Relaxed structures from a DFT study of a free-standing (001) film of 9 cation layers cut from rutile (P42/mnm) GeO2; bare

They can include metastable forms, forms that only their symmetry keeps from distorting, and reference structures, such as a clean host or a free molecule. Many lattices were held, and may come from another functional. Learned potentials proposed many of the starting structures, and made any amorphous part.

A film (9 Ge and 18 O atoms), relaxed in r2SCAN+rVV10:
27
Lattice="4.4042 0 0 0 4.4042 0 0 0 25.8" pbc="T T F"
O 1.234 1.244 6.994
O 3.164 3.174 6.994
Ge 4.402 0.006 7.352
Ge 2.199 2.208 8.42
O 3.511 0.897 8.636
O 0.888 3.52 8.636
O 1.339 1.349 9.99
O 3.059 3.069 9.99
Ge 4.401 0.006 10.089
Ge 2.199 2.208 11.431
O 3.542 0.866 11.476
O 0.857 3.551 11.476
Ge 4.402 0.006 12.9
O 1.345 1.354 12.9
O 3.054 3.063 12.9
O 3.542 0.866 14.324
O 0.857 3.55 14.323
Ge 2.199 2.208 14.369
Ge 4.402 0.006 15.711
O 1.34 1.348 15.81
O 3.059 3.068 15.81
O 3.511 0.897 17.164
O 0.888 3.519 17.164
Ge 2.2 2.207 17.38
Ge 4.402 0.005 18.448
O 1.234 1.243 18.806
O 3.164 3.173 18.806
